Relaxed structures from a DFT study of these cases:
- the reaction O-H* + MoCl5 → O-MoCl4* + HCl at a full inhibitor layer of butanethiol (bound by BuSH + OH* → C4H9S* + H2O; 3.3 per nm²), less one molecule per cell, on amorphous HfO2 with 6.7 OH per nm²
- MoCl5 adsorbed on a full inhibitor layer of butanethiol (bound by BuSH + OH* → C4H9S* + H2O; 3.3 per nm²), less one molecule per cell, on amorphous HfO2 with 6.7 OH per nm²
- the reaction O-H* + MoCl5 → O-MoCl4* + HCl at a full inhibitor layer of butanethiol (bound by BuSH + OH* → C4H9S* + H2O; 3.3 per nm²) on amorphous HfO2 with 6.7 OH per nm²
- the reaction [C4H9S]* + MoCl5 → Cl* + [C4H9S]MoCl4 at a full inhibitor layer of butanethiol (bound by BuSH + OH* → C4H9S* + H2O; 3.3 per nm²), less one molecule per cell, on amorphous HfO2 with 6.7 OH per nm²
- the reaction MoCl5 → MoCl4* + Cl* at a full inhibitor layer of butanethiol (bound by BuSH + OH* → C4H9S* + H2O; 3.3 per nm²), less one molecule per cell, on amorphous HfO2 with 6.7 OH per nm²
- the reaction [C4H9S]* + MoCl5 → Cl* + [C4H9S]MoCl4 at a full inhibitor layer of butanethiol (bound by BuSH + OH* → C4H9S* + H2O; 3.3 per nm²) on amorphous HfO2 with 6.7 OH per nm²
- MoCl5 adsorbed on a full inhibitor layer of butanethiol (bound by BuSH + OH* → C4H9S* + H2O; 3.3 per nm²) on amorphous HfO2 with 6.7 OH per nm²
- the reaction MoCl5 → MoCl4* + Cl* at a full inhibitor layer of butanethiol (bound by BuSH + OH* → C4H9S* + H2O; 3.3 per nm²) on amorphous HfO2 with 6.7 OH per nm²

They can include metastable forms and reference structures, such as a clean host or a free molecule. Learned potentials proposed many of the starting structures, and made any amorphous part.

A slab (C16H46Hf28O59S4), relaxed in r2SCAN+rVV10 with the first 49 atoms held:
153
Lattice="11.0452 0 0 -0.3012 10.8186 0 0 0 30" pbc="T T F"
H 3.936 6.808 6
O 4.147 7.473 6.655
H 0.503 1.544 7.021
H 2.618 3.776 7.005
O 1.034 0.885 7.479
O 1.971 3.436 7.627
H 6.892 8.544 7.691
O 1.544 9.102 7.87
O 9.528 8.735 8.066
Hf 3.057 7.979 8.209
H 4.377 10.627 8.22
O 2.018 6.307 8.3
O 4.565 9.685 8.312
O 6.901 8.257 8.61
Hf -0.088 9.996 8.559
O 10.165 4.413 8.75
Hf 2.333 1.742 8.914
O 4.261 1.958 8.916
Hf 1.026 4.792 8.981
H 6.879 6.044 8.958
O 9.872 0.572 9.287
O 6.962 5.309 9.578
O 7.571 2.533 9.751
Hf 8.725 8.243 9.782
O 1.72 0.124 9.932
Hf 5.617 9.168 10.042
O 1.548 3.061 10.13
Hf 8.717 4.309 10.109
O 3.958 7.954 10.117
Hf 5.618 2.347 10.356
O 9.403 6.454 10.389
O 10.53 9.066 10.431
O 5.564 0.263 10.567
Hf 8.797 1.012 10.78
O 7.66 9.826 10.836
O 0.983 5.385 10.872
O 5.046 4.194 10.951
O 6.887 7.56 10.973
O 9.74 2.813 11.216
Hf 6.206 5.764 11.69
O 1.466 8.172 11.661
Hf 0.733 10.249 11.7
Hf -0.152 6.857 11.828
Hf 0.517 3.438 11.92
O 7.726 4.499 11.956
O 4.279 2.079 12.061
O 6.846 1.814 12.203
Hf 3.387 7.977 12.179
O 5.192 9.052 12.168
O 9.966 0.187 12.259
O 1.004 1.498 12.351
O 4.176 6.149 12.356
O 10.28 5.032 12.607
O 2.805 10.184 12.593
Hf 5.129 0.316 12.684
Hf 7.376 8.716 12.737
Hf 4.024 3.963 12.799
O 9.396 8.115 12.798
O 2.042 4.13 13.185
O 6.814 6.875 13.397
O 6.654 10.447 13.548
Hf 7.378 3.186 13.598
O 5.774 4.395 13.612
O 0.423 9.89 13.709
O 0.399 6.846 13.909
Hf 10.774 1.071 13.985
O 8.834 1.794 14.285
O -0.03 3.139 14.251
O 3.035 8.056 14.263
O 3.799 2.779 14.538
Hf 10.28 5.125 14.589
O 4.414 0.162 14.655
Hf 10.135 8.604 14.743
Hf 2.221 10.081 14.741
O 8.277 4.742 14.814
O 7.901 8.705 14.917
O 1.578 1.164 15.037
O 6.453 1.929 15.039
Hf 1.928 3.31 15.138
Hf 7.88 0.256 15.159
H 4.886 7.508 15.171
Hf 7.506 6.66 15.268
O 9.575 10.535 15.339
O 3.299 5.203 15.443
Hf 1.889 6.822 15.422
O 9.521 6.826 15.604
O 0.821 5.018 15.847
O 5.476 7.077 15.818
O 0.916 8.596 15.831
Hf 4.634 1.721 15.997
O 2.859 2.675 16.939
O 5.354 3.604 16.864
H 6.318 3.586 16.881
Hf 4.533 5.542 16.922
H 0.56 0.003 17.08
O 3.052 7.111 17.152
S 3.17 10.354 17.177
H 8.276 3.993 17.265
S 6.803 0.559 17.436
H 3.246 8.033 17.404
H 2.919 3.319 17.677
H 9.536 9.1 17.715
S 7.078 6.041 17.752
C 0.84 0.21 18.112
C 8.25 4.67 18.125
H 7.151 9.143 18.054
H 0.98 1.291 18.187
H 9.231 5.151 18.181
H 5.416 9.424 18.249
C 6.407 9.845 18.432
C 1.845 10.326 18.448
H 1.666 9.262 18.616
C 9.969 9.146 18.719
H 10.782 8.417 18.754
H 9.902 0.435 18.899
C 10.444 10.565 19.023
S 3.444 4.993 19.117
H 4.722 2.924 19.174
H 7.005 3.364 19.299
C 7.945 3.914 19.406
H 9.202 8.817 19.423
H 2.284 10.732 19.361
H 8.727 3.152 19.517
C 4.223 3.542 19.925
C 6.615 10.114 19.911
H 2.396 2.411 20.006
H 7.632 10.482 20.083
H -0.296 10.638 20.074
H 6.243 0.096 20.235
H 7 8.048 20.382
H 4.231 0.849 20.561
H 4.991 3.915 20.607
H 7.054 5.473 20.583
H 5.331 8.529 20.585
C 3.195 2.723 20.69
C 7.9 4.781 20.656
H 8.802 5.402 20.701
C 6.363 8.862 20.745
C 3.814 1.493 21.345
H 2.719 3.353 21.449
H 1.954 0.403 21.583
H 6.899 3.301 21.888
C 7.783 3.944 21.924
H 4.662 1.798 21.969
H 8.654 3.296 22.045
C 2.815 0.707 22.183
C 6.608 9.099 22.228
H 7.645 9.392 22.412
H 5.967 9.9 22.607
H 2.962 10.623 22.602
H 7.705 4.571 22.813
H 6.404 8.203 22.817
H 2.44 1.312 23.012

A slab (C16Cl5H46Hf28MoO59S4, net moment 1 μB), relaxed in r2SCAN+rVV10 with the first 49 atoms held:
159
Lattice="11.0452 0 0 -0.3012 10.8186 0 0 0 32.5" pbc="T T F"
H 3.936 6.808 6
O 4.147 7.473 6.655
H 0.503 1.544 7.021
H 2.618 3.776 7.005
O 1.034 0.885 7.479
O 1.971 3.436 7.627
H 6.892 8.544 7.691
O 1.544 9.102 7.869
O 9.528 8.735 8.066
Hf 3.057 7.979 8.209
H 4.377 10.627 8.22
O 2.018 6.307 8.3
O 4.565 9.685 8.312
O 6.901 8.257 8.61
Hf -0.088 9.996 8.559
O 10.165 4.413 8.75
Hf 2.333 1.742 8.914
O 4.261 1.958 8.916
Hf 1.026 4.792 8.981
H 6.879 6.044 8.958
O 9.872 0.572 9.287
O 6.962 5.309 9.578
O 7.571 2.533 9.751
Hf 8.725 8.243 9.782
O 1.72 0.124 9.932
Hf 5.617 9.168 10.042
O 1.548 3.061 10.13
Hf 8.717 4.309 10.109
O 3.958 7.954 10.117
Hf 5.618 2.347 10.356
O 9.403 6.454 10.389
O 10.53 9.066 10.431
O 5.564 0.263 10.567
Hf 8.797 1.012 10.78
O 7.66 9.826 10.836
O 0.983 5.385 10.872
O 5.046 4.194 10.951
O 6.887 7.56 10.973
O 9.74 2.813 11.216
Hf 6.206 5.764 11.69
O 1.466 8.172 11.661
Hf 0.733 10.249 11.7
Hf -0.152 6.857 11.828
Hf 0.517 3.438 11.92
O 7.726 4.499 11.956
O 4.279 2.079 12.061
O 6.846 1.814 12.203
Hf 3.387 7.977 12.179
O 5.192 9.052 12.168
O 9.971 0.184 12.243
O 1.019 1.5 12.36
O 4.163 6.15 12.363
O 10.268 5.048 12.588
O 2.804 10.174 12.598
Hf 5.16 0.329 12.699
Hf 7.37 8.687 12.743
Hf 4.007 3.967 12.754
O 9.4 8.111 12.8
O 2.032 4.158 13.207
O 6.803 6.862 13.425
O 6.67 10.415 13.541
Hf 7.362 3.191 13.601
O 5.76 4.395 13.55
O 0.416 9.914 13.709
O 0.419 6.843 13.924
Hf 10.73 1.062 13.968
O -0.081 3.127 14.159
O 8.81 1.77 14.296
O 2.97 8.078 14.321
O 4.366 0.24 14.636
O 3.78 2.93 14.561
Hf 10.28 5.112 14.561
Hf 10.12 8.618 14.739
Hf 2.219 10.075 14.744
O 8.285 4.729 14.826
O 6.418 1.819 14.884
O 7.906 8.684 14.926
O 1.492 1.197 15.092
Hf 1.866 3.222 15.095
Hf 7.864 0.225 15.171
Hf 7.533 6.639 15.309
H 4.864 7.15 15.3
O 9.558 10.531 15.343
Hf 1.766 6.875 15.532
O 9.563 6.818 15.599
O 0.863 4.935 15.74
O 0.893 8.684 15.826
Hf 4.689 1.793 15.967
O 5.544 6.919 15.954
O 3.32 5.768 16.117
O 5.691 3.765 16.421
O 3.054 2.999 16.874
H 6.511 3.512 16.867
S 3.083 10.648 17.207
Hf 4.817 5.403 17.289
S 6.762 0.787 17.402
H -0.029 10.433 17.421
H 2.75 2.991 17.79
S 7.223 6.369 17.885
H 1.742 1.395 18.021
Cl 1.018 6.779 18.143
C 2.044 0.394 18.328
H 8.141 4.179 18.31
H 9.383 5.45 18.299
H 0.888 9.259 18.333
C 0.544 10.29 18.34
H 8.939 9.628 18.582
C 8.384 5.186 18.66
H 4.147 7.563 18.841
H 6.78 9.636 18.76
O 3.912 6.618 18.851
H 5.151 10.319 18.903
C 6.216 10.561 18.887
H 2.5 0.443 19.32
Cl 5.137 3.863 19.265
H 9.93 8.453 19.439
C 9.538 9.471 19.484
C 10.679 10.478 19.545
H 10.582 0.682 19.576
S 2.07 4.265 19.766
C 6.937 0.501 20.134
H 8.006 0.732 20.078
H 6.413 1.462 20.163
C 8.307 5.247 20.176
Mo 2.388 6.487 20.212
H 8.876 9.539 20.349
H 8.835 3.179 20.409
Cl 2.974 8.827 20.397
H 3.069 2.269 20.51
H 7.263 5.138 20.483
H 8.646 6.23 20.519
H 0.213 10.33 20.463
H 10.197 4.285 20.554
C 9.142 4.148 20.823
C 2.559 3.071 21.049
H 0.57 2.232 21.059
Cl 0.469 6.914 21.356
H 6.826 9.555 21.361
C 6.341 10.536 21.409
H 5.267 10.336 21.473
H 3.273 3.546 21.719
C 1.333 2.543 21.781
Cl 3.737 6.035 21.985
H 2.164 0.576 22.052
C 8.984 4.128 22.336
H 0.891 3.345 22.38
C 7.11 0.472 22.646
H 10.767 0.459 22.637
H 8.185 0.668 22.603
H 7.933 4.005 22.61
C 1.694 1.352 22.666
H 6.605 1.438 22.726
H 9.542 3.307 22.789
H 9.337 5.062 22.779
C 0.471 0.777 23.367
H 2.443 1.659 23.404
H 6.607 10.73 23.56
H 0.005 1.515 24.023
H 0.434 10.726 23.972

A slab (C16Cl4H45Hf28MoO59S4, net moment 1 μB), relaxed in r2SCAN+rVV10 with the first 49 atoms held:
157
Lattice="11.0452 0 0 -0.3012 10.8186 0 0 0 32.5" pbc="T T F"
H 3.936 6.808 6
O 4.147 7.473 6.655
H 0.503 1.544 7.021
H 2.618 3.776 7.005
O 1.034 0.885 7.479
O 1.971 3.436 7.627
H 6.892 8.544 7.691
O 1.544 9.102 7.869
O 9.528 8.735 8.066
Hf 3.057 7.979 8.209
H 4.377 10.627 8.22
O 2.018 6.307 8.3
O 4.565 9.685 8.312
O 6.901 8.257 8.61
Hf -0.088 9.996 8.559
O 10.165 4.413 8.75
Hf 2.333 1.742 8.914
O 4.261 1.958 8.916
Hf 1.026 4.792 8.981
H 6.879 6.044 8.958
O 9.872 0.572 9.287
O 6.962 5.309 9.578
O 7.571 2.533 9.751
Hf 8.725 8.243 9.782
O 1.72 0.124 9.932
Hf 5.617 9.168 10.042
O 1.548 3.061 10.13
Hf 8.717 4.309 10.109
O 3.958 7.954 10.117
Hf 5.618 2.347 10.356
O 9.403 6.454 10.389
O 10.53 9.066 10.431
O 5.564 0.263 10.567
Hf 8.797 1.012 10.78
O 7.66 9.826 10.836
O 0.983 5.385 10.872
O 5.046 4.194 10.951
O 6.887 7.56 10.973
O 9.74 2.813 11.216
Hf 6.206 5.764 11.69
O 1.466 8.172 11.661
Hf 0.733 10.249 11.7
Hf -0.152 6.857 11.828
Hf 0.517 3.438 11.92
O 7.726 4.499 11.956
O 4.279 2.079 12.061
O 6.846 1.814 12.203
Hf 3.387 7.977 12.179
O 5.192 9.052 12.168
O 9.951 0.194 12.258
O 0.994 1.501 12.351
O 4.172 6.146 12.35
O 10.303 5.04 12.611
O 2.799 10.215 12.574
Hf 5.125 0.312 12.661
Hf 7.371 8.698 12.75
Hf 4.039 3.972 12.792
O 9.38 8.111 12.768
O 2.068 4.106 13.216
O 6.788 6.85 13.446
O 6.654 10.449 13.511
Hf 7.394 3.174 13.601
O 5.792 4.402 13.596
O 0.392 9.913 13.697
O 0.357 6.889 13.941
Hf 10.746 1.077 13.984
O -0.029 3.144 14.233
O 2.94 8.131 14.22
O 8.827 1.781 14.292
O 3.855 2.888 14.602
Hf 10.322 5.131 14.592
O 4.388 0.18 14.658
O 8.339 4.694 14.739
Hf 10.092 8.586 14.732
Hf 2.17 10.082 14.736
O 7.879 8.689 14.871
O 6.453 1.877 15.006
Hf 7.871 0.194 15.129
O 1.545 1.201 15.051
Hf 1.928 3.268 15.153
Hf 7.44 6.506 15.272
O 9.56 10.525 15.347
Hf 1.911 6.9 15.465
O 9.411 6.796 15.599
O 0.949 5.026 15.735
O 3.469 5.572 15.669
O 0.858 8.676 15.808
Hf 4.688 1.678 15.942
O 5.949 7.342 16.537
H 5.98 8.306 16.686
O 3.086 2.766 16.909
S 6.195 4.36 16.913
O 3 7.609 17.141
Hf 4.39 6.135 17.322
S 2.913 10.567 17.253
S 6.22 10.673 17.26
H 2.938 8.565 17.401
H 0.547 10.312 17.42
H 2.744 2.499 17.774
Cl 10.775 3.386 18.005
H 1.347 1.043 18.107
H 8.262 1.361 18.068
H 8.758 5.737 18.119
C 1.283 10.798 18.061
H 7.892 3.467 18.343
O 2.746 5.038 18.343
Cl 0.198 6.644 18.327
C 7.688 0.544 18.515
C 7.191 4.293 18.467
H 7.237 6.416 18.735
C 7.927 5.572 18.815
H 8.087 10.564 18.764
H 4.485 8.84 19.017
Mo 1.292 4.734 19.16
H 6.489 4.044 19.264
H 1.592 9.126 19.38
C 1.283 10.177 19.445
H 6.199 1.774 19.459
H 10.246 9.668 19.474
C 6.941 1.02 19.747
S 4.791 6.55 19.783
H 6.068 8.612 19.756
C 5.003 8.375 19.859
H 10.899 0.471 20.069
C -0.098 10.251 20.085
H 2.015 10.687 20.079
H 6.376 0.183 20.167
Cl 2.015 2.739 20.181
H 9.501 7.416 20.224
H 9.318 4.873 20.322
C 8.437 5.523 20.257
H 8.47 2.405 20.368
C 7.882 1.589 20.803
C 8.75 6.9 20.823
H 7.842 7.509 20.842
H 7.665 5.056 20.877
H 8.603 0.819 21.095
H 4.365 10.02 21.072
Cl 1.204 5.684 21.224
C 4.45 8.929 21.166
H 3.43 8.554 21.306
H 0.27 8.69 21.539
C -0.089 9.721 21.512
H 6.391 2.847 21.753
H 9.129 6.832 21.844
C 7.125 2.085 22.026
H 9.959 9.736 21.958
H 0.57 10.324 22.142
H 6.308 8.996 22.237
C 5.298 8.593 22.383
H 6.585 1.266 22.507
H 5.408 7.506 22.454
H 7.801 2.521 22.762
H 4.592 10.229 23.621
C 4.703 9.143 23.671
H 3.712 8.72 23.852
H 5.328 8.911 24.535

A slab (C16H46Hf28O59S4), relaxed in r2SCAN+rVV10 with the first 49 atoms held:
153
Lattice="11.0452 0 0 -0.3012 10.8186 0 0 0 30" pbc="T T F"
H 3.936 6.808 6
O 4.147 7.473 6.655
H 0.503 1.544 7.021
H 2.618 3.776 7.005
O 1.034 0.885 7.479
O 1.971 3.436 7.627
H 6.892 8.544 7.691
O 1.544 9.102 7.87
O 9.528 8.735 8.066
Hf 3.057 7.979 8.209
H 4.377 10.627 8.22
O 2.018 6.307 8.3
O 4.565 9.685 8.312
O 6.901 8.257 8.61
Hf -0.088 9.996 8.559
O 10.165 4.413 8.75
Hf 2.333 1.742 8.914
O 4.261 1.958 8.916
Hf 1.026 4.792 8.981
H 6.879 6.044 8.958
O 9.872 0.572 9.287
O 6.962 5.309 9.578
O 7.571 2.533 9.751
Hf 8.725 8.243 9.782
O 1.72 0.124 9.932
Hf 5.617 9.168 10.042
O 1.548 3.061 10.13
Hf 8.717 4.309 10.109
O 3.958 7.954 10.117
Hf 5.618 2.347 10.356
O 9.403 6.454 10.389
O 10.53 9.066 10.431
O 5.564 0.263 10.567
Hf 8.797 1.012 10.78
O 7.66 9.826 10.836
O 0.983 5.385 10.872
O 5.046 4.194 10.951
O 6.887 7.56 10.973
O 9.74 2.813 11.216
Hf 6.206 5.764 11.69
O 1.466 8.172 11.661
Hf 0.733 10.249 11.7
Hf -0.152 6.857 11.828
Hf 0.517 3.438 11.92
O 7.726 4.499 11.956
O 4.279 2.079 12.061
O 6.846 1.814 12.203
Hf 3.387 7.977 12.179
O 5.192 9.052 12.168
O 9.968 0.187 12.261
O 1.005 1.498 12.359
O 4.176 6.15 12.362
O 10.284 5.033 12.607
O 2.803 10.18 12.595
Hf 5.139 0.318 12.681
Hf 7.38 8.719 12.734
Hf 4.021 3.96 12.798
O 9.397 8.111 12.801
O 2.038 4.131 13.19
O 6.809 6.883 13.388
O 6.663 10.45 13.548
Hf 7.38 3.185 13.599
O 5.774 4.39 13.605
O 0.424 9.888 13.712
O 0.394 6.849 13.918
Hf 10.776 1.068 13.993
O 8.837 1.788 14.288
O -0.031 3.138 14.256
O 3.024 8.046 14.266
O 3.797 2.789 14.542
O 4.419 0.175 14.636
Hf 10.279 5.127 14.591
Hf 10.133 8.605 14.75
Hf 2.227 10.09 14.737
O 8.272 4.754 14.797
O 7.899 8.704 14.91
O 6.463 1.925 15.036
H 4.853 7.33 15.036
O 1.575 1.156 15.055
Hf 1.926 3.311 15.146
Hf 7.882 0.249 15.166
Hf 7.503 6.664 15.259
Hf 1.873 6.831 15.437
O 9.575 10.531 15.353
O 3.272 5.194 15.468
O 9.52 6.826 15.621
O 5.437 6.977 15.731
O 0.909 8.601 15.849
O 0.809 5.019 15.857
Hf 4.647 1.722 15.993
O 2.866 2.662 16.942
O 5.38 3.625 16.864
H 6.343 3.608 16.931
Hf 4.505 5.523 16.94
H 10.373 2.156 17.015
H 8.653 3.999 17.033
O 3.035 7.089 17.181
S 3.195 10.371 17.166
S 6.758 0.59 17.433
H 3.195 8 17.486
H 2.911 3.294 17.693
S 6.995 6.328 17.762
H 0.883 10.608 17.769
H 5.9 9.138 18.032
C 10.371 2.181 18.111
C 8.674 4.052 18.129
H 10.806 4.279 18.287
C 1.818 10.646 18.332
H 9.637 1.443 18.443
H 0.311 1.862 18.446
H 9.257 6.11 18.365
H 7.892 3.373 18.49
C 10.036 3.573 18.621
C 8.394 5.475 18.579
C 6.247 10.008 18.59
H 2.24 0.839 18.723
H 8.252 9.239 18.718
H 1.674 8.617 19.03
H 4.496 2.71 19.111
S 3.449 4.901 19.152
H 5.437 10.313 19.256
C 1.84 9.616 19.448
C 7.502 9.688 19.382
H 10.056 3.585 19.717
H 8.206 5.519 19.654
H 7.942 10.612 19.774
C 4.313 3.454 19.89
H 6.317 4.205 19.854
H 2.837 9.599 19.904
H 6.703 7.843 20.144
H -0.204 9.841 20.087
C 7.194 8.739 20.537
C 0.798 9.888 20.528
H 3.608 3.023 20.606
C 5.619 3.792 20.588
H 9.166 7.848 20.68
H 1.222 0.092 20.901
H 6.062 2.85 20.944
H 6.47 9.22 21.205
H 0.78 7.871 21.328
C 8.441 8.357 21.32
H 5.126 5.722 21.384
C 0.916 8.897 21.679
H 8.932 9.243 21.727
C 5.48 4.757 21.757
H 7.582 5.291 21.855
H 1.907 8.954 22.137
H 8.206 7.693 22.154
H 4.704 4.389 22.439
C 6.789 4.931 22.516
H 0.176 9.087 22.457
H 7.125 3.983 22.942
H 6.69 5.649 23.332

A slab (C16Cl5H46Hf28MoO59S4, net moment 1 μB), relaxed in r2SCAN+rVV10 with the first 49 atoms held:
159
Lattice="11.0452 0 0 -0.3012 10.8186 0 0 0 32.5" pbc="T T F"
H 3.936 6.808 6
O 4.147 7.473 6.655
H 0.503 1.544 7.021
H 2.618 3.776 7.005
O 1.034 0.885 7.479
O 1.971 3.436 7.627
H 6.892 8.544 7.691
O 1.544 9.102 7.869
O 9.528 8.735 8.066
Hf 3.057 7.979 8.209
H 4.377 10.627 8.22
O 2.018 6.307 8.3
O 4.565 9.685 8.312
O 6.901 8.257 8.61
Hf -0.088 9.996 8.559
O 10.165 4.413 8.75
Hf 2.333 1.742 8.914
O 4.261 1.958 8.916
Hf 1.026 4.792 8.981
H 6.879 6.044 8.958
O 9.872 0.572 9.287
O 6.962 5.309 9.578
O 7.571 2.533 9.751
Hf 8.725 8.243 9.782
O 1.72 0.124 9.932
Hf 5.617 9.168 10.042
O 1.548 3.061 10.13
Hf 8.717 4.309 10.109
O 3.958 7.954 10.117
Hf 5.618 2.347 10.356
O 9.403 6.454 10.389
O 10.53 9.066 10.431
O 5.564 0.263 10.567
Hf 8.797 1.012 10.78
O 7.66 9.826 10.836
O 0.983 5.385 10.872
O 5.046 4.194 10.951
O 6.887 7.56 10.973
O 9.74 2.813 11.216
Hf 6.206 5.764 11.69
O 1.466 8.172 11.661
Hf 0.733 10.249 11.7
Hf -0.152 6.857 11.828
Hf 0.517 3.438 11.92
O 7.726 4.499 11.956
O 4.279 2.079 12.061
O 6.846 1.814 12.203
Hf 3.387 7.977 12.179
O 5.192 9.052 12.168
O 9.975 0.186 12.254
O 1.011 1.498 12.362
O 4.186 6.154 12.361
O 10.275 5.039 12.611
O 2.804 10.183 12.592
Hf 5.14 0.318 12.681
Hf 7.378 8.709 12.74
Hf 4.033 3.967 12.809
O 9.399 8.123 12.804
O 2.041 4.118 13.164
O 6.828 6.863 13.403
O 6.671 10.444 13.534
Hf 7.393 3.177 13.59
O 5.788 4.381 13.611
O 0.432 9.897 13.719
O 0.392 6.848 13.913
Hf 10.774 1.065 13.99
O -0.037 3.143 14.223
O 8.844 1.782 14.284
O 3.036 8.072 14.271
O 3.788 2.774 14.54
O 4.428 0.16 14.633
Hf 10.268 5.124 14.593
Hf 10.132 8.608 14.75
Hf 2.236 10.088 14.753
O 8.268 4.728 14.851
O 7.881 8.695 14.931
O 6.463 1.9 14.998
O 1.554 1.181 15.081
Hf 1.912 3.308 15.097
H 4.826 7.306 15.052
Hf 7.89 0.236 15.159
O 3.319 5.252 15.284
Hf 7.483 6.641 15.286
O 9.577 10.524 15.348
Hf 1.874 6.832 15.405
O 9.507 6.826 15.595
O 5.397 6.923 15.744
O 0.831 5.012 15.822
O 0.917 8.599 15.843
Hf 4.669 1.712 15.981
H 6.389 3.634 16.659
O 5.432 3.601 16.776
O 2.975 2.889 16.903
H 10.285 3.159 16.936
Hf 4.442 5.434 16.869
O 2.941 6.874 17.221
S 3.18 10.458 17.184
S 6.808 0.633 17.411
H 9.711 5.584 17.622
H 1.501 0.841 17.78
H 2.639 2.779 17.798
S 6.893 6.136 17.782
H 7.787 3.897 17.911
H 9.218 2.305 18.042
C 10.177 2.823 17.975
H 2.621 7.234 18.068
C 2.05 0.02 18.246
H 10.947 2.073 18.163
H 5.984 9.226 18.184
H 1.101 9.958 18.218
H 8.461 9.255 18.252
C 7.918 4.801 18.509
C 9.39 5.177 18.586
C 6.504 10.079 18.622
C 10.291 3.995 18.945
H 0.277 4.363 18.967
C 7.912 9.726 19.078
Cl 3.684 4.682 19.219
H 9.526 5.982 19.314
H 8.456 10.645 19.322
H 7.501 4.598 19.499
H 5.9 10.434 19.461
C 2.46 0.333 19.677
H 3.234 1.113 19.69
Cl 1.43 7.119 19.865
H 10.071 3.651 19.961
H 7.499 7.828 20
H 10.019 8.311 20.113
H 2.616 10.256 20.112
H 8.175 1.967 20.167
H 0.406 0.144 20.284
H 0.987 1.801 20.258
Cl 4.555 7.762 20.292
C 7.912 8.798 20.289
C 1.269 0.775 20.526
H 5.776 2.849 20.452
C 9.304 8.626 20.877
H 7.233 9.197 21.052
C 8.241 1.829 21.25
Mo 3.132 6.254 21.323
H 9.671 9.565 21.301
H 7.97 0.791 21.464
H 9.284 1.968 21.544
C 5.868 2.618 21.519
H 5.581 1.564 21.63
H 9.319 7.876 21.67
H 7.632 3.824 21.806
Cl 1.733 4.482 21.826
C 1.556 0.693 22.018
C 7.311 2.791 21.975
H 3.827 3.156 22.038
S 5.034 5.227 22.081
H 2.434 1.288 22.282
C 4.845 3.424 22.308
H 1.452 10.478 22.314
H 0.719 1.063 22.612
H 7.372 2.624 23.056
Cl 2.543 7.527 23.068
H 4.97 3.261 23.384

A slab (C12ClH37Hf28O59S3), relaxed in r2SCAN+rVV10 with the first 49 atoms held:
140
Lattice="11.0452 0 0 -0.3012 10.8186 0 0 0 32.5" pbc="T T F"
H 3.936 6.808 6
O 4.147 7.473 6.655
H 0.503 1.544 7.021
H 2.618 3.776 7.005
O 1.034 0.885 7.479
O 1.971 3.436 7.627
H 6.892 8.544 7.691
O 1.544 9.102 7.869
O 9.528 8.735 8.066
Hf 3.057 7.979 8.209
H 4.377 10.627 8.22
O 2.018 6.307 8.3
O 4.565 9.685 8.312
O 6.901 8.257 8.61
Hf -0.088 9.996 8.559
O 10.165 4.413 8.75
Hf 2.333 1.742 8.914
O 4.261 1.958 8.916
Hf 1.026 4.792 8.981
H 6.879 6.044 8.958
O 9.872 0.572 9.287
O 6.962 5.309 9.578
O 7.571 2.533 9.751
Hf 8.725 8.243 9.782
O 1.72 0.124 9.932
Hf 5.617 9.168 10.042
O 1.548 3.061 10.13
Hf 8.717 4.309 10.109
O 3.958 7.954 10.117
Hf 5.618 2.347 10.356
O 9.403 6.454 10.389
O 10.53 9.066 10.431
O 5.564 0.263 10.567
Hf 8.797 1.012 10.78
O 7.66 9.826 10.836
O 0.983 5.385 10.872
O 5.046 4.194 10.951
O 6.887 7.56 10.973
O 9.74 2.813 11.216
Hf 6.206 5.764 11.69
O 1.466 8.172 11.661
Hf 0.733 10.249 11.7
Hf -0.152 6.857 11.828
Hf 0.517 3.438 11.92
O 7.726 4.499 11.956
O 4.279 2.079 12.061
O 6.846 1.814 12.203
Hf 3.387 7.977 12.179
O 5.192 9.052 12.168
O 9.972 0.191 12.259
O 1.01 1.501 12.361
O 4.178 6.151 12.36
O 10.279 5.034 12.608
O 2.798 10.181 12.591
Hf 5.142 0.319 12.68
Hf 7.377 8.712 12.738
Hf 4.02 3.962 12.796
O 9.394 8.118 12.798
O 2.037 4.142 13.19
O 6.821 6.867 13.4
O 6.665 10.446 13.54
Hf 7.376 3.185 13.599
O 5.771 4.392 13.605
O 0.422 9.892 13.711
O 0.389 6.854 13.911
Hf 10.779 1.071 13.993
O -0.025 3.142 14.25
O 8.84 1.794 14.279
O 3.031 8.058 14.267
O 3.78 2.783 14.534
O 4.415 0.164 14.628
Hf 10.275 5.127 14.589
Hf 10.129 8.609 14.745
Hf 2.223 10.091 14.739
O 8.274 4.737 14.829
O 7.892 8.7 14.921
O 6.447 1.91 15.008
O 1.574 1.156 15.066
Hf 1.924 3.319 15.146
H 4.861 7.47 15.15
Hf 7.891 0.254 15.154
Hf 7.494 6.649 15.273
O 9.577 10.534 15.346
Hf 1.873 6.841 15.426
O 3.281 5.205 15.468
O 9.511 6.829 15.603
O 0.815 5.033 15.846
O 5.45 7.042 15.8
O 0.905 8.604 15.842
Hf 4.638 1.715 15.98
O 5.324 3.632 16.786
O 2.855 2.65 16.938
H 10.467 3.075 16.858
H 6.275 3.587 16.929
Hf 4.492 5.558 16.948
O 3.028 7.124 17.161
S 3.234 10.364 17.176
S 6.813 0.681 17.406
H 7.982 3.881 17.364
H 3.168 8.04 17.466
H 9.257 2.118 17.709
H 1.566 0.701 17.826
C 10.227 2.607 17.818
H 2.97 3.167 17.753
H 9.873 5.434 17.792
S 7.008 6.045 17.772
H 8.395 9.181 17.8
H 10.964 1.823 17.995
C 7.969 4.552 18.228
C 1.902 10.801 18.34
H 6.009 9.359 18.4
H 1.322 9.895 18.53
C 9.4 4.888 18.615
C 8.137 9.708 18.728
C 6.691 10.173 18.654
H 8.798 10.582 18.775
C 10.227 3.642 18.937
H 7.434 4.058 19.043
H 10.154 7.856 19.009
H 0.207 3.965 19.142
Cl 3.618 4.835 19.122
H 3.452 1.395 19.368
H 9.393 5.564 19.473
C 2.773 0.572 19.621
H 6.367 10.602 19.604
H 9.856 3.18 19.858
H 7.775 7.92 19.868
C 9.886 8.37 19.936
C 8.425 8.799 19.916
H 1.089 1.839 20.026
H 10.541 9.239 20.029
H 3.08 10.637 20.134
C 1.691 1.095 20.558
H 1.01 0.28 20.825
H 10.102 7.699 20.769
H 8.178 9.326 20.843
H 2.922 2.563 21.565
C 2.273 1.722 21.818
H 2.867 0.996 22.378
H 1.488 2.092 22.479
